Relaxed structures: Ti4WC4N

One point defect at a time was put into Ti4WC4N: C vacancy (next to 3 Ti and 3 W); N-on-C antisite (next to 3 Ti and 3 W); W vacancy. The perfect cell has 40 atoms. Its lattice was held, and the atoms relaxed.

A neutral C vacancy (next to 3 Ti and 3 W) in Ti4WC4N (R-3m), 40-atom cell, relaxed in r2SCAN:
{"group": "R3m", "cell": {"a": 6.093, "c": 37.429}, "sites": [["C", "3a", 0, 0, 0.2], ["C", "3a", 0, 0, 0.4003], ["C", "3a", 0, 0, 0.6007], ["C", "9b", 0.0006, 0.5003, 0.601], ["C", "9b", 0.0013, 0.5007, 0.3993], ["C", "9b", 0.1673, 0.3346, 0.5331], ["C", "9b", 0.1673, 0.3346, 0.1329], ["N", "3a", 0, 0, 0.9999], ["N", "9b", 0.0002, 0.5001, 0.9999], ["Ti", "3a", 0, 0, 0.1], ["Ti", "3a", 0, 0, 0.2997], ["Ti", "3a", 0, 0, 0.7014], ["Ti", "3a", 0, 0, 0.9], ["Ti", "9b", 0.0019, 0.5009, 0.7], ["Ti", "9b", 0.0094, 0.5047, 0.0986], ["Ti", "9b", 0.1669, 0.3338, 0.6335], ["Ti", "9b", 0.1676, 0.3351, 0.2337], ["W", "3a", 0, 0, 0.4992], ["W", "9b", 0.1721, 0.3443, 0.8343]]}

A neutral C vacancy (next to 3 Ti and 3 W) in Ti4WC4N (R-3m), 40-atom cell, relaxed in PBEsol:
{"group": "R3m", "cell": {"a": 6.051, "c": 37.178}, "sites": [["C", "3a", 0, 0, 0.3993], ["C", "3a", 0, 0, 0.5997], ["C", "3a", 0, 0, 0.7999], ["C", "9b", 0.001, 0.5005, 0.8], ["C", "9b", 0.0012, 0.5006, 0.2006], ["C", "9b", 0.167, 0.334, 0.7324], ["C", "9b", 0.1673, 0.3345, 0.934], ["N", "3a", 0, 0, 0.0001], ["N", "9b", 0.1667, 0.3334, 0.3334], ["Ti", "3a", 0, 0, 0.0998], ["Ti", "3a", 0, 0, 0.2989], ["Ti", "3a", 0, 0, 0.7001], ["Ti", "3a", 0, 0, 0.9002], ["Ti", "9b", 0.0004, 0.5002, 0.6996], ["Ti", "9b", 0.0016, 0.5008, 0.0995], ["Ti", "9b", 0.1675, 0.335, 0.6335], ["Ti", "9b", 0.1712, 0.3423, 0.2348], ["W", "3a", 0, 0, 0.5008], ["W", "9b", 0.0098, 0.5049, 0.4991]]}

A neutral N-on-C antisite (next to 3 Ti and 3 W) in Ti4WC4N (R-3m), 40-atom cell, relaxed in r2SCAN:
{"group": "R3m", "cell": {"a": 6.093, "c": 37.429}, "sites": [["C", "3a", 0, 0, 0.2032], ["C", "3a", 0, 0, 0.3992], ["C", "3a", 0, 0, 0.6009], ["C", "9b", 0.0014, 0.5007, 0.601], ["C", "9b", 0.0019, 0.5009, 0.3992], ["C", "9b", 0.1673, 0.3345, 0.5327], ["C", "9b", 0.1674, 0.3348, 0.1323], ["N", "3a", 0, 0, 0.8011], ["N", "3a", 0, 0, 0], ["N", "9b", 0.0002, 0.5001, 0.9999], ["Ti", "3a", 0, 0, 0.099], ["Ti", "3a", 0, 0, 0.3002], ["Ti", "3a", 0, 0, 0.7004], ["Ti", "3a", 0, 0, 0.8994], ["Ti", "9b", 0.0017, 0.5009, 0.0994], ["Ti", "9b", 0.0023, 0.5011, 0.9006], ["Ti", "9b", 0.167, 0.3339, 0.0333], ["Ti", "9b", 0.167, 0.334, 0.6333], ["W", "3a", 0, 0, 0.5], ["W", "9b", 0.18, 0.3601, 0.8338]]}

A neutral N-on-C antisite (next to 3 Ti and 3 W) in Ti4WC4N (R-3m), 40-atom cell, relaxed in PBEsol:
{"group": "R3m", "cell": {"a": 6.051, "c": 37.178}, "sites": [["C", "3a", 0, 0, 0.3992], ["C", "3a", 0, 0, 0.6008], ["C", "3a", 0, 0, 0.797], ["C", "9b", 0.0013, 0.5006, 0.2011], ["C", "9b", 0.0013, 0.5006, 0.8004], ["C", "9b", 0.1673, 0.3346, 0.7323], ["C", "9b", 0.1675, 0.3351, 0.9341], ["N", "3a", 0, 0, 0.1989], ["N", "3a", 0, 0, 0], ["N", "9b", 0.0001, 0.5, 0.0001], ["Ti", "3a", 0, 0, 0.1002], ["Ti", "3a", 0, 0, 0.2999], ["Ti", "3a", 0, 0, 0.6997], ["Ti", "3a", 0, 0, 0.901], ["Ti", "9b", 0.0004, 0.5002, 0.6999], ["Ti", "9b", 0.0007, 0.5003, 0.3002], ["Ti", "9b", 0.1675, 0.335, 0.2341], ["Ti", "9b", 0.1677, 0.3355, 0.4327], ["W", "3a", 0, 0, 0.5002], ["W", "9b", 0.0228, 0.5114, 0.4996]]}

A neutral W vacancy in Ti4WC4N (R-3m), 40-atom cell, relaxed in r2SCAN:
{"group": "R-3m", "cell": {"a": 6.093, "c": 37.429}, "sites": [["C", "6c", 0, 0, 0.1005], ["C", "6c", 0, 0, 0.3], ["C", "18h", 0, 0.5, 0.8992], ["C", "18h", 0.008, 0.504, 0.3], ["N", "3b", 0, 0, 0.5], ["N", "9d", 0, 0.5, 0.5], ["Ti", "6c", 0, 0, 0.2003], ["Ti", "6c", 0, 0, 0.4014], ["Ti", "18h", 0.0008, 0.5004, 0.7996], ["Ti", "18h", 0.0041, 0.5021, 0.6012], ["W", "9e", 0, 0.5, 0]]}

A neutral W vacancy in Ti4WC4N (R-3m), 40-atom cell, relaxed in PBEsol:
{"group": "R-3m", "cell": {"a": 6.051, "c": 37.178}, "sites": [["C", "6c", 0, 0, 0.1005], ["C", "6c", 0, 0, 0.2997], ["C", "18h", 0, 0.5, 0.1007], ["C", "18h", 0.0059, 0.503, 0.3], ["N", "3b", 0, 0, 0.5], ["N", "9d", 0, 0.5, 0.5], ["Ti", "6c", 0, 0, 0.2], ["Ti", "6c", 0, 0, 0.4015], ["Ti", "18h", 0.0009, 0.5005, 0.7998], ["Ti", "18h", 0.0033, 0.5017, 0.6009], ["W", "9e", 0, 0.5, 0]]}
